Relaxed surfaces of Ti5Si3C (P63/mcm)

Miller indices refer to the conventional cell with roughly a = 7.5 Å, c = 5.2 Å. A slab's termination, or an adsorbate's site, needn't be the most stable one. Unless it was free, the lattice is the bulk crystal's, which may come from another functional.

A (0001) slab (8 C, 24 Si and 40 Ti atoms), relaxed in r2SCAN:
72
Lattice="7.4482 0 0 0 12.9006 0 0 0 25.0208" pbc="T T F"
Ti 0 4.357 7.4
Ti 0 8.544 7.4
C 0.29 0 8.22
Si 2.264 3.961 8.435
Si 2.264 8.94 8.435
Si 5.922 2.685 8.621
Si 6.694 6.45 8.552
Si 5.922 10.216 8.621
Ti 5.732 0 8.71
Si 3.081 0 8.822
Ti 0.872 1.762 8.825
Ti 0.872 11.139 8.825
Ti 4.639 4.935 8.902
Ti 1.866 6.45 8.889
Ti 4.639 7.966 8.902
C 0.088 0 9.737
Ti 3.665 2.244 9.743
Ti 3.665 10.656 9.743
Ti 0.037 4.356 9.943
C 3.692 6.45 9.883
Ti 0.037 8.544 9.943
Si 4.388 0 11.02
Ti 1.744 0 11.236
Ti 6.577 1.515 11.205
Si 5.242 3.83 11.219
Si 5.242 9.071 11.219
Ti 6.577 11.386 11.205
Si 1.514 2.651 11.297
Ti 2.861 4.941 11.276
Si 0.72 6.45 11.288
Ti 5.468 6.45 11.304
Ti 2.861 7.959 11.276
Si 1.514 10.25 11.297
C 7.431 0 12.462
Ti 3.756 2.113 12.467
Ti 3.756 10.788 12.467
Ti 7.416 4.338 12.554
C 3.742 6.45 12.559
Ti 7.416 8.563 12.554
Si 3.004 0 13.733
Ti 5.705 0 13.717
Ti 0.863 1.509 13.745
Si 2.21 3.8 13.724
Si 2.21 9.101 13.724
Ti 0.863 11.392 13.745
Si 5.931 2.621 13.801
Ti 4.596 4.935 13.816
Ti 1.98 6.45 13.785
Ti 4.596 7.965 13.816
Si 5.931 10.28 13.801
Si 6.784 6.45 14.001
C 0.032 0 15.138
Ti 3.687 2.094 15.078
Ti 3.687 10.807 15.078
Ti 0.059 4.206 15.278
C 3.637 6.45 15.284
Ti 0.059 8.695 15.278
Ti 1.858 0 16.131
Ti 6.533 1.515 16.119
Ti 6.533 11.385 16.119
Ti 2.852 4.689 16.196
Si 0.643 6.45 16.199
Ti 2.852 8.212 16.196
Ti 5.44 6.45 16.311
Si 5.251 3.765 16.4
Si 5.251 9.135 16.4
Si 4.478 0 16.468
Si 1.461 2.49 16.586
Si 1.461 10.411 16.586
C 3.434 6.45 16.8
Ti 3.724 2.094 17.621
Ti 3.724 10.807 17.621

A (11-22) slab (10 C, 30 Si and 50 Ti atoms), relaxed in r2SCAN:
90
Lattice="9.0612 0 0 0 12.9006 0 0 0 24.5135" pbc="T T F"
Si 0.42 0 7.52
Ti 4.773 1.478 7.73
Ti 4.773 11.423 7.73
C 6.132 0 7.855
Ti 1.527 2.212 7.877
Si 8.663 3.82 7.916
Ti 6.142 4.252 7.889
Ti 6.142 8.649 7.889
Si 8.663 9.081 7.916
Ti 1.527 10.689 7.877
C 1.501 6.45 8.096
Ti 8.633 6.45 8.106
Si 3.662 3.809 8.22
Ti 3.576 6.45 8.218
Si 3.662 9.091 8.22
Si 2.789 0 8.508
Ti 7.575 1.454 8.648
Ti 7.575 11.446 8.648
Si 6.155 6.45 9.181
Ti 1.635 4.918 9.55
Ti 1.635 7.982 9.55
Si 5.601 2.626 9.906
Si 5.601 10.274 9.906
Ti 5.442 0 10.139
C 7.566 0 10.143
Ti 3.015 2.114 10.102
C 3.063 6.45 10.145
Ti 3.015 10.786 10.102
Si 0.438 2.637 10.235
Ti 7.51 4.393 10.154
Ti 7.51 8.507 10.154
Si 0.438 10.264 10.235
Ti 0.709 0 10.253
Ti 4.535 4.955 10.727
Ti 4.535 7.946 10.727
Si 8.947 6.45 10.858
Si 3.204 0 11.603
Ti 7.62 1.501 11.698
Ti 7.62 11.4 11.698
Si 2.561 3.831 12.036
Si 2.561 9.07 12.036
Ti 2.378 6.45 12.154
C 0 0 12.257
Ti 4.531 2.142 12.257
Ti 0 4.266 12.257
C 4.531 6.45 12.257
Ti 0 8.634 12.257
Ti 4.531 10.758 12.257
Ti 6.683 6.45 12.36
Si 6.5 3.831 12.477
Si 6.5 9.07 12.477
Ti 1.441 1.501 12.816
Ti 1.441 11.4 12.816
Si 5.857 0 12.911
Si 0.114 6.45 13.655
Ti 4.526 4.955 13.786
Ti 4.526 7.946 13.786
Ti 8.352 0 14.26
Si 8.623 2.637 14.278
Si 8.623 10.264 14.278
C 1.496 0 14.37
Ti 3.619 0 14.375
Ti 6.046 2.114 14.412
Ti 1.551 4.393 14.36
C 5.998 6.45 14.368
Ti 1.551 8.507 14.36
Ti 6.046 10.786 14.412
Si 3.46 2.626 14.608
Si 3.46 10.274 14.608
Ti 7.426 4.918 14.964
Ti 7.426 7.982 14.964
Si 2.906 6.45 15.332
Ti 1.486 1.454 15.866
Ti 1.486 11.446 15.866
Si 6.272 0 16.005
Si 5.399 3.809 16.293
Ti 5.486 6.45 16.296
Si 5.399 9.091 16.293
Ti 0.429 6.45 16.407
C 7.56 6.45 16.417
Ti 7.535 2.212 16.636
Si 0.398 3.82 16.598
Ti 2.919 4.252 16.624
Ti 2.919 8.649 16.624
Si 0.398 9.081 16.598
Ti 7.535 10.689 16.636
C 2.93 0 16.658
Ti 4.288 1.478 16.784
Ti 4.288 11.423 16.784
Si 8.641 0 16.994

A (10-10) slab (4 C, 12 Si and 20 Ti atoms), relaxed in r2SCAN:
36
Lattice="5.1604 0 0 0 7.4482 0 0 0 26.3978" pbc="T T F"
Si 3.87 1.538 7.394
Si 1.29 5.91 7.394
Ti 0 3.724 7.813
Ti 2.58 3.724 7.813
Ti 1.29 0.847 8.502
Ti 3.87 6.601 8.502
C 0 0 9.975
C 2.58 0 9.975
Ti 3.87 1.714 10.003
Si 1.29 3.031 9.955
Si 3.87 4.417 9.955
Ti 1.29 5.734 10.003
Ti 1.29 0.871 11.474
Ti 3.87 6.578 11.474
Ti 0 3.724 12.11
Ti 2.58 3.724 12.11
Si 3.87 1.513 12.601
Si 1.29 5.935 12.601
Si 1.29 2.211 13.797
Si 3.87 5.237 13.797
Ti 0 0 14.288
Ti 2.58 0 14.288
Ti 3.87 2.853 14.923
Ti 1.29 4.595 14.923
Si 3.87 0.693 16.442
Ti 1.29 2.01 16.395
C 0 3.724 16.422
C 2.58 3.724 16.422
Ti 3.87 5.438 16.395
Si 1.29 6.755 16.442
Ti 3.87 2.877 17.896
Ti 1.29 4.571 17.896
Ti 0 0 18.585
Ti 2.58 0 18.585
Si 1.29 2.186 19.003
Si 3.87 5.262 19.003

A (11-20) slab (6 C, 18 Si and 30 Ti atoms), relaxed in r2SCAN:
54
Lattice="5.1604 0 0 0 12.9006 0 0 0 25.5918" pbc="T T F"
Si 3.87 2.532 7.533
Si 3.87 10.368 7.533
Ti 3.87 0 7.575
Ti 1.29 1.531 8.29
Ti 1.29 11.37 8.29
Si 3.87 6.45 8.464
Ti 2.63 4.253 9.024
Ti 5.11 4.253 9.024
Ti 2.63 8.648 9.024
Ti 5.11 8.648 9.024
C 0.029 0 9.069
C 2.552 0 9.069
Si 1.29 6.45 9.629
Ti 3.87 1.481 10.009
Ti 3.87 11.42 10.009
Si 1.29 2.63 10.579
Si 1.29 10.271 10.579
Ti 1.29 0 10.81
Ti 3.87 6.45 11.13
Si 3.87 3.852 11.274
Si 3.87 9.049 11.274
Ti 1.29 4.967 11.918
Ti 1.29 7.934 11.918
Si 3.87 0 12.11
Ti 0 2.172 12.796
Ti 2.58 2.172 12.796
C 0 6.45 12.796
C 2.58 6.45 12.796
Ti 0 10.729 12.796
Ti 2.58 10.729 12.796
Si 1.29 0 13.482
Ti 3.87 4.967 13.673
Ti 3.87 7.934 13.673
Si 1.29 3.852 14.318
Si 1.29 9.049 14.318
Ti 1.29 6.45 14.462
Ti 3.87 0 14.781
Si 3.87 2.63 15.012
Si 3.87 10.271 15.012
Ti 1.29 1.481 15.583
Ti 1.29 11.42 15.583
Si 3.87 6.45 15.963
C 2.609 0 16.522
C 5.132 0 16.522
Ti 0.05 4.253 16.568
Ti 2.53 4.253 16.568
Ti 0.05 8.648 16.568
Ti 2.53 8.648 16.568
Si 1.29 6.45 17.128
Ti 3.87 1.531 17.302
Ti 3.87 11.37 17.302
Ti 1.29 0 18.017
Si 1.29 2.532 18.058
Si 1.29 10.368 18.058

A (21-31) slab (10 C, 30 Si and 50 Ti atoms), relaxed in r2SCAN with the first 31 atoms held:
90
Lattice="9.0612 0 0 2.8166 12.4122 0 0 0 25.3763" pbc="T T F"
Ti 5.089 3.692 10.698
Si 7.858 8.781 10.722
Ti 5.851 6.698 10.781
Si 4.797 11.218 10.797
Ti 10.408 8.365 11.024
Ti 2.912 1.524 11.125
Ti 6 0.695 11.391
Si 7.633 4.868 11.413
C 4.408 5.436 11.759
Si 10.245 6.004 12.104
Ti 2.817 10.177 12.126
Ti 5.905 9.348 12.393
Ti 7.47 2.507 12.494
Ti 2.966 4.174 12.736
Si 6.837 12.067 12.721
Si 0.959 2.092 12.795
Ti 3.728 7.18 12.819
C 5.878 7.248 12.861
Ti 8.028 7.316 12.902
Si 10.797 12.405 12.926
Si 4.919 2.429 13.001
Ti 8.79 10.322 12.985
Ti 4.286 11.989 13.228
Ti 5.851 5.148 13.329
Ti 8.939 4.319 13.596
Si 10.572 8.492 13.618
C 7.347 9.06 13.963
Ti 2.939 1.389 14.33
Si 4.122 9.628 14.309
Ti 6.027 0.56 14.597
Ti 10.408 6.131 14.698
Ti 5.919 2.754 7.787
C 10.274 10.532 7.798
Si 7.231 11.377 7.78
Ti 4.535 7.362 8.072
Ti 9.126 2.134 8.159
C 0.078 0.084 8.301
Si 9.944 4.673 8.289
Si 4.804 4.913 8.416
Si 7.059 7.399 8.434
Ti 8.931 9.392 8.447
Ti 9.827 12.354 8.414
Ti 2.121 0.085 8.606
Si 2.06 7.669 8.644
Ti 7.379 4.793 8.749
Ti 2.916 3.12 8.762
Ti 2.833 10.394 8.875
Si 4.611 1.084 9.071
Ti 5.849 9.547 9.059
C 1.486 1.824 9.563
Ti 9.003 6.534 9.835
Si 7.353 2.425 9.913
Ti 2.976 5.724 10.199
Ti 7.34 11.268 10.335
Si 3.864 8.388 10.399
Ti 9.114 0.59 10.588
Si 9.937 10.925 10.617
C 2.938 3.608 10.711
Ti 9.839 3.576 10.69
Ti 5.923 7.801 14.947
Si 6.99 3.284 14.953
Si 3.966 5.81 15.041
Ti 6.635 10.785 14.963
C 8.822 10.896 15.027
Ti 10.981 10.941 15.04
Ti 8.901 1.521 15.137
Si 1.811 3.585 15.152
Si 7.884 6.107 15.318
Ti 4.421 3.262 15.364
Ti 8.782 8.757 15.542
Si 4.399 12.091 15.801
Ti 2.718 7.98 15.905
C 7.48 0.318 16.195
Si 4.356 1.026 16.639
Ti 8.882 4.081 16.713
Ti 5.91 4.947 16.682
Ti 4.376 9.712 16.97
Ti 8.837 11.392 16.961
Ti 6.821 2.036 17.143
Si 9.669 6.68 17.108
Ti 1.97 2.065 17.164
Ti 2.788 5.084 17.171
Si 4.621 7.046 17.276
Si 6.94 9.61 17.294
C 8.977 2.135 17.475
Si 10.904 9.88 17.458
Ti 7.177 7.154 17.632
Ti 11.703 12.405 17.574
Si 4.385 3.161 17.942
Ti 5.819 11.788 17.907

A (10-11) slab (12 C, 36 Si and 60 Ti atoms), relaxed in r2SCAN:
108
Lattice="9.0612 0 0 2.9389 13.5801 0 0 0 26.9405" pbc="T T F"
C 3.192 5.224 7.342
Ti 1.641 4.072 7.554
Ti 4.303 6.912 7.673
Ti 7.555 3.532 8.015
Ti 4.411 10.263 8.039
Si 8.916 5.749 8.203
Si 5.905 12.487 8.24
Si 2.491 8.561 8.385
Ti 3.063 1.384 8.549
Si 5.666 1.866 8.511
Si 6.233 8.559 8.51
Ti 4.445 4.218 8.586
Ti 8.782 8.277 8.743
Ti 10.613 10.985 8.713
Si 0.56 1.973 8.781
C 10.486 12.881 9.27
Ti 2.316 6.121 9.415
C 4.477 6.102 9.475
Ti 8.413 12.952 9.484
Ti 6.664 6.153 9.605
Ti 3.569 12.946 9.558
Si 2.428 3.514 9.988
Ti 6.089 10.7 9.996
Ti 8.927 4.057 10.173
Si 8.651 10.429 10.203
Ti 7.618 1.199 10.341
Si 6.375 3.624 10.312
Ti 4.535 8.017 10.504
Si 3.478 10.481 10.462
Si 6.06 13.307 10.625
Ti 4.415 1.987 10.802
Si 9.131 6.577 10.752
Ti 10.513 8.787 10.778
Ti 4.552 5.195 11.42
Ti 10.59 11.955 11.441
C 11.964 13.575 11.421
Ti 1.438 1.58 11.537
C 5.99 6.796 11.465
Ti 7.453 8.382 11.567
Si 5.885 0.219 12.071
Ti 1.492 4.749 12.095
Si 2.779 6.994 12.115
Ti 7.414 11.59 12.118
Si 5.473 9.867 12.43
Ti 7.444 5.558 12.482
Ti 4.398 12.325 12.466
Si 8.62 3.119 12.568
Ti 6.054 2.71 12.736
Ti 2.927 9.494 12.809
Si 9.406 9.998 12.796
Si 3.494 3.234 12.911
C 1.481 0.645 13.445
Ti 8.378 0.624 13.375
Ti 5.311 7.426 13.408
Ti 3.628 0.689 13.532
C 7.458 7.47 13.495
Ti 9.622 7.491 13.566
Si 5.445 4.881 14.029
Si 11.533 11.698 14.145
Ti 8.951 12.201 14.132
Ti 2.885 5.405 14.204
Si 9.38 4.996 14.373
Ti 1.495 2.557 14.458
Ti 7.48 9.37 14.474
Si 6.404 11.828 14.51
Si 6.16 1.121 14.826
Ti 7.447 3.366 14.846
Ti 4.464 10.105 14.823
Si 3.054 7.896 14.87
Ti 7.501 6.535 15.403
Ti 4.425 13.313 15.373
C 2.949 1.319 15.476
Ti 4.387 2.92 15.521
C 8.975 8.12 15.519
Ti 10.349 9.741 15.5
Ti 4.524 6.128 16.138
Si 8.869 1.538 16.189
Ti 10.426 12.909 16.163
Si 5.818 8.388 16.315
Ti 4.404 0.098 16.436
Si 8.4 11.214 16.478
Si 2.564 4.491 16.628
Ti 10.382 6.916 16.599
Si 3.226 11.266 16.738
Ti 9.073 4.058 16.767
Ti 5.789 10.995 16.945
Si 6.511 4.601 16.952
Ti 2.275 1.962 17.335
Ti 8.309 8.749 17.382
C 4.462 2.013 17.466
Ti 6.623 1.994 17.525
Ti 3.465 8.743 17.456
C 10.453 8.814 17.671
Si 8.379 6.142 18.159
Ti 10.326 10.71 18.228
Ti 3.096 13.418 18.197
Ti 4.494 3.897 18.355
Si 3.273 6.249 18.429
Ti 5.876 6.731 18.392
Si 5.645 13.136 18.431
Si 9.387 13.134 18.556
Si 9.084 2.366 18.738
Si 5.973 9.208 18.7
Ti 1.384 4.583 18.926
Ti 7.467 11.432 18.902
Ti 4.636 1.203 19.267
Ti 7.298 4.043 19.386
C 5.747 2.891 19.598

A (21-32) slab (12 C, 36 Si and 60 Ti atoms), relaxed in r2SCAN:
108
Lattice="9.0612 0 0 3.1834 15.4401 0 0 0 24.7417" pbc="T T F"
Ti 7.52 4.747 7.285
Ti 9.41 12.459 7.383
Si 7.321 7.452 7.514
Si 4.953 4.343 7.648
C 9.031 0.047 7.746
Ti 9.337 9.092 7.738
Ti 3.047 13.436 7.761
Si 0.921 4.445 7.885
C 1.657 7.624 8.025
Si 11.288 10.917 7.954
Ti 1.984 0.02 8.107
Ti 6.925 0.026 8.172
Si 7.439 11.109 8.259
Ti 3.028 2.886 8.352
Ti 2.96 6.174 8.418
Ti 4.887 10.769 8.427
Ti 8.996 2.065 8.518
Si 4.871 8.188 8.589
Si 4.376 0.766 9.01
Ti 6.205 5.948 9.145
Ti 7.68 13.576 9.059
Ti 9.219 6.76 9.246
Si 5.064 13.236 9.301
Ti 6.132 2.733 9.449
Ti 2.341 8.85 9.609
Si 10.215 13.405 9.641
C 7.579 1.148 9.699
C 9.255 8.877 9.745
Si 8.188 4.335 9.767
Ti 7.085 8.953 9.82
Si 4.231 4.519 10.046
Si 1.738 1.534 10.234
Ti 9.187 10.989 10.211
Ti 3.129 15.059 10.159
Ti 1.681 4.135 10.337
Ti 3.179 11.801 10.256
Si 4.586 9.64 10.812
Ti 4.593 7.009 10.868
Ti 6.295 14.828 10.896
Ti 6.101 0.23 11.043
Si 2.039 6.629 11.062
Ti 6.283 11.618 11.119
Ti 8.258 2.298 11.449
Si 7.145 6.85 11.402
C 6.113 2.309 11.503
C 7.748 10.065 11.49
Ti 3.942 2.372 11.566
Si 8.268 13.265 11.59
Ti 9.169 8.489 11.814
Si 4.319 13.476 11.93
Ti 6.082 4.414 11.97
Si 10.958 10.399 12.023
Ti 9.113 5.261 12.057
Ti 10.81 12.997 12.107
Ti 1.557 0.55 12.635
Si 1.409 3.148 12.718
Ti 3.254 8.286 12.685
Si 8.048 0.07 12.811
Ti 6.285 9.132 12.772
Ti 3.197 5.058 12.927
Si 4.099 0.281 13.152
C 6.254 11.238 13.239
Ti 8.425 11.174 13.176
C 4.619 3.482 13.252
Si 5.222 6.696 13.339
Ti 4.109 11.249 13.293
Ti 6.084 1.929 13.623
Si 10.328 6.918 13.68
Ti 6.266 13.316 13.698
Ti 9.256 14.159 13.846
Si 7.78 3.906 13.93
Ti 7.774 6.538 13.873
Ti 10.686 9.412 14.405
Ti 9.188 1.745 14.486
Ti 3.18 2.557 14.53
Si 10.629 12.012 14.508
Ti 3.36 13.928 14.583
Si 8.135 9.028 14.696
Ti 5.282 4.594 14.922
C 3.112 4.67 14.997
Si 4.178 9.212 14.974
C 4.788 12.399 15.042
Si 2.152 0.142 15.101
Ti 10.026 4.696 15.133
Ti 6.235 10.813 15.293
Si 7.303 0.31 15.44
Ti 3.148 6.787 15.496
Ti 6.162 7.599 15.597
Si 7.991 12.781 15.732
Ti 7.87 15.41 15.682
Si 7.496 5.359 16.153
Ti 3.371 11.482 16.224
Ti 7.479 2.778 16.315
Ti 9.406 7.373 16.324
Ti 9.339 10.661 16.39
Si 4.927 2.438 16.483
Ti 5.442 13.521 16.569
Ti 10.383 13.526 16.635
C 1.648 5.923 16.717
Si 1.079 2.63 16.788
Si 2.385 9.101 16.856
Ti 0.258 0.111 16.981
Ti 3.029 4.454 17.004
C 3.336 13.5 16.996
Si 7.414 9.204 17.094
Si 5.046 6.095 17.228
Ti 2.957 1.088 17.359
Ti 4.847 8.8 17.456

A (10-12) slab (10 C, 30 Si and 50 Ti atoms), relaxed in r2SCAN:
90
Lattice="7.4482 0 0 0 13.8945 0 0 0 26.6783" pbc="T T F"
Si 5.927 2.13 7.753
Si 5.213 8.936 7.781
Ti 0.842 1.063 8.148
Ti 0.195 3.927 8.084
Ti 3.559 10.828 8.092
C 7.376 13.248 8.171
Ti 2.911 7.961 8.257
Si 0.826 6.423 8.412
Si 2.961 13.369 8.427
Ti 5.533 13.517 8.737
Ti 3.647 1.906 8.842
Ti 5.592 6.561 8.804
Ti 0.079 8.816 8.874
Si 5.254 3.977 9.239
Si 5.871 10.829 9.343
Ti 0.92 11.941 9.269
Ti 2.855 5.069 9.356
C 7.414 13.818 9.622
C 3.762 6.877 9.708
Si 1.518 2.906 9.984
Si 2.22 9.813 9.977
Ti 6.577 1.903 10.435
Ti 7.413 4.965 10.486
Ti 4.588 8.828 10.485
Ti 3.758 11.886 10.501
Ti 1.734 0.483 10.95
Si 4.407 0.51 10.978
Ti 1.985 7.422 10.996
Si 6.756 7.449 10.999
Ti 3.763 2.993 11.288
Ti 7.418 9.928 11.293
Ti 6.567 12.993 11.527
Ti 4.604 6.046 11.577
Si 2.205 4.981 11.921
Si 1.519 11.941 11.912
C 0.008 0.943 12.112
C 3.709 7.884 12.146
Si 5.947 3.877 12.384
Si 5.234 10.825 12.373
Ti 0.873 2.828 12.799
Ti 2.851 9.779 12.78
Ti 0.004 5.898 12.946
Ti 3.726 12.852 12.936
Si 3.047 1.437 13.339
Ti 5.726 1.437 13.339
Si 0.683 8.385 13.339
Ti 5.456 8.385 13.339
Ti 3.726 3.917 13.743
Ti 0.004 10.871 13.732
Ti 0.873 0.047 13.879
Ti 2.851 6.99 13.898
Si 5.234 5.944 14.305
Si 5.947 12.893 14.294
C 3.709 8.885 14.532
C 0.008 1.932 14.566
Si 1.519 4.829 14.766
Si 2.205 11.788 14.757
Ti 4.604 10.723 15.102
Ti 6.567 3.776 15.151
Ti 7.418 6.841 15.385
Ti 3.763 13.777 15.39
Ti 1.734 2.392 15.729
Si 4.407 2.365 15.7
Ti 1.985 9.348 15.682
Si 6.756 9.32 15.679
Ti 6.577 0.972 16.243
Ti 3.758 4.883 16.178
Ti 4.588 7.942 16.194
Ti 7.413 11.805 16.192
Si 2.22 6.956 16.701
Si 1.518 13.863 16.695
C 3.762 9.892 16.971
C 7.414 2.951 17.056
Si 5.871 5.941 17.336
Ti 2.855 11.701 17.322
Ti 0.92 4.829 17.409
Si 5.254 12.792 17.439
Ti 3.647 0.969 17.836
Ti 0.079 7.953 17.804
Ti 5.533 3.252 17.941
Ti 5.592 10.208 17.874
Si 2.961 3.401 18.251
Si 0.826 10.347 18.266
Ti 2.911 8.809 18.421
Ti 0.842 1.812 18.53
C 7.376 3.522 18.508
Ti 3.559 5.941 18.586
Ti 0.195 12.842 18.595
Si 5.927 0.745 18.926
Si 5.213 7.833 18.898
